Relaxed surfaces of Ca9Si4O18 (P21/c)

Miller indices refer to the conventional cell with roughly a = 15.5 Å, b = 5.0 Å, c = 11.4 Å, beta = 101.2°. A slab's termination, or an adsorbate's site, needn't be the most stable one. Unless it was free, the lattice is the bulk crystal's, which may come from another functional.

A (100) slab (36 Ca, 72 O and 16 Si atoms), relaxed in r2SCAN:
124
Lattice="9.921 0 0 0 11.3376 0 0 0 30.8152" pbc="T T F"
O 5.965 3.058 7.221
O 2.111 2.485 7.757
Ca 1.893 4.835 8.094
Ca 6.713 4.969 8.055
Ca 4.495 1.722 8.39
Ca 0.223 1.094 8.611
O 6.435 2.872 8.631
O 8.913 5.009 8.846
O 1.36 2.955 8.967
O 3.973 4.92 8.977
O 3.655 10.874 9.001
O 8.653 10.7 9.052
O 1.299 5.65 10.116
Si 9.58 5.768 10.142
O 6.259 5.631 10.168
Si 4.632 5.794 10.209
O 9.135 7.333 10.223
O 4.194 7.363 10.157
O 1.339 0.067 10.318
Si 2.964 0.129 10.34
O 6.322 0.128 10.338
Si 7.93 0.115 10.307
O 8.649 1.613 10.308
Ca 5.059 9.47 10.339
O 3.538 1.678 10.469
Ca 7.563 3.552 10.539
Ca 0.029 9.389 10.46
Ca 2.58 3.67 10.786
O 8.975 5.055 11.52
O 4.015 5.185 11.625
O 3.59 10.683 11.649
Ca 2.521 7.02 11.737
O 8.545 10.736 11.682
Ca 7.484 6.922 11.764
Ca 5.115 1.135 12.029
Ca 0.135 1.156 12.052
O 6.063 8.748 12.32
O 1.097 8.776 12.378
O 6.524 2.988 12.467
O 1.502 3.016 12.571
O 1.092 6.434 13.542
O 6.067 6.441 13.57
O 3.784 7.927 13.581
O 8.74 7.917 13.606
Si 0.438 7.95 13.637
Si 5.404 7.957 13.601
O 8.795 2.237 13.742
O 3.826 2.269 13.75
Ca 5.02 4.401 13.652
Ca 9.918 4.401 13.657
Ca 2.638 10.034 13.739
Ca 7.581 10.039 13.723
O 1.584 0.729 13.794
O 6.529 0.742 13.804
Si 2.209 2.255 13.844
Si 7.177 2.257 13.789
O 6.034 8.672 14.945
O 1.081 8.643 14.985
O 6.539 3.03 15.082
O 1.557 2.974 15.158
Ca 2.57 6.808 15.257
Ca 7.514 6.839 15.302
Ca 0.071 1.178 15.493
Ca 5.051 1.241 15.515
O 4.057 5.031 15.645
O 8.999 5.029 15.69
O 3.57 10.737 15.798
O 8.505 10.691 15.833
O 1.352 5.795 17.024
Si 4.691 5.779 16.952
Si 9.655 5.777 16.989
O 4.064 7.303 16.966
O 9.008 7.294 17.003
Ca 5.118 9.341 17.029
Si 2.924 0.083 17.148
Ca 7.498 3.635 17.113
O 6.308 5.768 17.055
Ca 0.139 9.33 17.068
O 1.305 0.108 17.179
O 6.258 0.113 17.199
Si 7.879 0.075 17.177
O 3.579 1.597 17.248
O 8.539 1.592 17.209
Ca 2.483 3.631 17.153
O 3.977 5.04 18.234
O 9.013 5.029 18.307
O 3.578 10.587 18.405
O 8.544 10.624 18.456
Ca 2.598 6.901 18.708
Ca 7.607 6.876 18.777
Ca 0.06 1.109 19.011
Ca 4.986 1.017 19.052
O 1.082 8.646 19.122
O 6.077 8.675 19.11
O 6.475 2.86 19.159
O 1.559 2.973 19.267
Ca 5.051 4.375 20.014
Ca 0.141 4.471 20.244
O 6.018 6.364 20.33
Ca 2.506 9.982 20.332
Si 5.44 7.913 20.426
O 3.815 7.964 20.443
Ca 7.54 9.904 20.422
Si 7.121 2.227 20.549
O 1.216 6.419 20.471
Si 0.489 7.913 20.498
O 8.798 7.893 20.487
O 1.706 0.7 20.568
O 6.674 0.662 20.596
O 8.745 2.394 20.569
Si 2.137 2.27 20.665
O 3.779 2.393 20.719
O 1.223 8.659 21.75
O 6.509 3.074 21.826
O 6.119 8.536 21.758
O 1.416 3.032 21.925
O 3.858 5.063 21.859
O 8.896 5.169 22.119
Ca 2.723 6.933 22.167
Ca 7.018 6.395 22.384
Ca 9.119 3.072 22.703
Ca 4.456 3.2 22.722
O 4.637 5.56 23.039
O 8.449 5.012 23.539

A (101) slab (36 Ca, 72 O and 16 Si atoms), relaxed in r2SCAN with the first 74 atoms held:
124
Lattice="4.9605 0 0 0 20.8539 0 0 0 33.7186" pbc="T T F"
O 0.996 2.798 11.751
Ca 2.519 4.665 11.83
O 3.979 0.323 12.157
O 1.524 14.845 12.269
Ca 0.03 16.721 12.382
Ca 0.017 7.616 12.459
Ca 2.497 19.644 13.02
Ca 2.511 10.539 13.098
O 4.004 12.415 13.211
O 1.498 6.083 13.323
Ca 0.039 1.741 13.65
O 3.476 3.608 13.729
O 1.028 18.133 13.85
O 1.495 8.604 14.057
Ca 2.501 14.036 14.127
Si 2.136 7.137 14.428
O 3.755 7.115 14.407
O 4.296 15.69 14.452
O 1.285 12.053 14.633
O 0.969 20.637 14.587
Si 4.624 11.994 14.668
Ca 0 5.15 14.8
Si 0.337 19.161 14.931
O 3.992 10.518 15.012
O 3.675 19.101 14.966
O 0.665 15.464 15.147
O 1.205 3.185 15.192
Si 2.825 3.164 15.171
O 3.466 1.696 15.542
Ca 2.459 17.118 15.472
O 3.932 13.021 15.749
O 1.485 6.693 15.87
Ca 4.922 8.559 15.949
O 3.462 4.217 16.276
O 0.956 18.739 16.389
Ca 2.45 20.616 16.501
Ca 2.463 11.511 16.579
Ca 4.944 2.684 17.14
Ca 4.93 14.433 17.218
O 3.437 16.31 17.33
O 0.982 9.978 17.442
Ca 2.442 5.636 17.77
O 3.965 7.502 17.848
O 1.452 1.173 17.97
O 0.985 12.499 18.176
Ca 4.94 17.931 18.247
Si 0.345 11.031 18.547
O 3.686 11.009 18.526
O 3.145 19.584 18.572
O 1.511 3.677 18.706
O 1.195 15.947 18.752
Si 2.817 15.888 18.788
Ca 2.48 9.044 18.919
O 3.765 2.142 19.086
Si 2.144 2.201 19.05
O 3.449 14.412 19.132
O 1.275 7.08 19.312
Si 4.616 7.058 19.291
O 1.815 19.359 19.266
Ca 0.021 0.158 19.591
O 3.975 5.59 19.662
O 3.509 16.916 19.868
O 0.996 10.587 19.99
Ca 2.519 12.453 20.068
O 3.979 8.111 20.396
O 1.524 1.779 20.508
Ca 0.03 3.656 20.62
Ca 0.017 15.405 20.698
Ca 2.497 6.578 21.259
Ca 2.511 18.327 21.337
O 4.004 20.204 21.449
O 1.498 13.872 21.562
Ca 0.039 9.53 21.889
O 3.476 11.396 21.968
O 4.256 5 7.661
Ca 2.491 3.882 8.339
O 3.56 8.426 9.032
O 1.081 2.288 9.149
Ca 4.933 6.517 9.089
O 3.892 20.372 9.644
O 1.728 14.08 9.811
Ca 2.472 18.61 9.794
O 1.055 4.737 9.992
Ca 0.113 9.925 9.964
O 3.724 3.263 10.234
Si 0.39 3.24 10.277
O 1.26 8.059 10.45
Ca 2.53 1.241 10.513
Si 2.883 8.064 10.467
O 1.674 16.713 10.485
Si 2.246 15.229 10.837
O 3.503 6.61 10.933
O 3.834 15.21 11.096
O 1.266 20.087 11.061
Si 4.601 20.093 11.076
O 1.109 11.284 11.336
Ca 0.115 13.296 11.337
O 3.528 9.169 11.516
O 3.973 18.63 11.541
O 1.048 5.026 22.202
O 1.492 16.419 22.178
Ca 2.595 0.898 22.381
O 3.589 2.911 22.382
Si 2.121 14.956 22.643
O 1.354 19.839 22.622
O 3.746 14.961 22.658
O 1.022 7.585 22.786
Si 4.726 19.819 22.882
Ca 0.05 12.954 23.206
O 4.154 18.336 23.234
Si 0.403 6.13 23.251
O 3.74 6.136 23.269
Si 2.87 10.955 23.441
O 1.243 10.931 23.485
O 3.536 9.458 23.726
Ca 2.594 4.27 23.755
O 4.208 0.115 23.908
Ca 4.952 16.439 23.925
O 1.411 14.677 24.075
Ca 2.453 7.677 24.629
O 3.561 11.907 24.57
O 1.08 5.769 24.686
Ca 0.011 10.312 25.379
O 1.776 9.194 26.057

A (101) slab (36 Ca, 72 O and 16 Si atoms), relaxed in r2SCAN with the first 74 atoms held:
124
Lattice="4.9605 0 0 0 20.8539 0 0 0 33.7186" pbc="T T F"
O 0.996 2.798 11.751
Ca 2.519 4.665 11.83
O 3.979 0.323 12.157
O 1.524 14.845 12.269
Ca 0.03 16.721 12.382
Ca 0.017 7.616 12.459
Ca 2.497 19.644 13.02
Ca 2.511 10.539 13.098
O 4.004 12.415 13.211
O 1.498 6.083 13.323
Ca 0.039 1.741 13.65
O 3.476 3.608 13.729
O 1.028 18.133 13.85
O 1.495 8.604 14.057
Ca 2.501 14.036 14.127
Si 2.136 7.137 14.428
O 3.755 7.115 14.407
O 4.296 15.69 14.452
O 1.285 12.053 14.633
O 0.969 20.637 14.587
Si 4.624 11.994 14.668
Ca 0 5.15 14.8
Si 0.337 19.161 14.931
O 3.992 10.518 15.012
O 3.675 19.101 14.966
O 0.665 15.464 15.147
O 1.205 3.185 15.192
Si 2.825 3.164 15.171
O 3.466 1.696 15.542
Ca 2.459 17.118 15.472
O 3.932 13.021 15.749
O 1.485 6.693 15.87
Ca 4.922 8.559 15.949
O 3.462 4.217 16.276
O 0.956 18.739 16.389
Ca 2.45 20.616 16.501
Ca 2.463 11.511 16.579
Ca 4.944 2.684 17.14
Ca 4.93 14.433 17.218
O 3.437 16.31 17.33
O 0.982 9.978 17.442
Ca 2.442 5.636 17.77
O 3.965 7.502 17.848
O 1.452 1.173 17.97
O 0.985 12.499 18.176
Ca 4.94 17.931 18.247
Si 0.345 11.031 18.547
O 3.686 11.009 18.526
O 3.145 19.584 18.572
O 1.511 3.677 18.706
O 1.195 15.947 18.752
Si 2.817 15.888 18.788
Ca 2.48 9.044 18.919
O 3.765 2.142 19.086
Si 2.144 2.201 19.05
O 3.449 14.412 19.132
O 1.275 7.08 19.312
Si 4.616 7.058 19.291
O 1.815 19.359 19.266
Ca 0.021 0.158 19.591
O 3.975 5.59 19.662
O 3.509 16.916 19.868
O 0.996 10.587 19.99
Ca 2.519 12.453 20.068
O 3.979 8.111 20.396
O 1.524 1.779 20.508
Ca 0.03 3.656 20.62
Ca 0.017 15.405 20.698
Ca 2.497 6.578 21.259
Ca 2.511 18.327 21.337
O 4.004 20.204 21.449
O 1.498 13.872 21.562
Ca 0.039 9.53 21.889
O 3.476 11.396 21.968
O 4.18 5.057 7.634
Ca 2.5 3.874 8.346
O 3.561 8.428 9.036
O 1.074 2.283 9.148
Ca 4.93 6.516 9.083
O 3.892 20.374 9.644
O 1.733 14.082 9.812
Ca 2.471 18.609 9.795
O 1.058 4.733 9.985
Ca 0.115 9.922 9.965
O 3.725 3.263 10.234
Si 0.391 3.241 10.278
Ca 2.529 1.239 10.516
O 1.259 8.054 10.451
Si 2.882 8.061 10.468
O 1.674 16.718 10.494
Si 2.245 15.232 10.836
O 3.503 6.606 10.932
O 3.834 15.211 11.099
O 1.267 20.09 11.061
Si 4.602 20.093 11.076
O 1.106 11.275 11.34
Ca 0.116 13.291 11.334
O 3.526 9.164 11.52
O 3.974 18.631 11.54
O 1.046 5.03 22.199
O 1.493 16.418 22.178
Ca 2.597 0.904 22.384
O 3.587 2.919 22.378
Si 2.121 14.956 22.643
O 1.354 19.837 22.62
O 3.747 14.959 22.658
O 1.023 7.588 22.786
Si 4.725 19.817 22.882
Ca 0.049 12.956 23.202
O 4.154 18.33 23.224
Si 0.402 6.133 23.25
O 3.739 6.141 23.268
Si 2.871 10.954 23.441
O 1.244 10.932 23.484
O 3.538 9.461 23.734
Ca 2.595 4.273 23.753
O 4.213 0.112 23.907
Ca 4.952 16.44 23.924
O 1.411 14.675 24.074
Ca 2.45 7.679 24.636
O 3.554 11.912 24.571
O 1.081 5.767 24.683
Ca 0.02 10.321 25.373
O 1.7 9.137 26.084
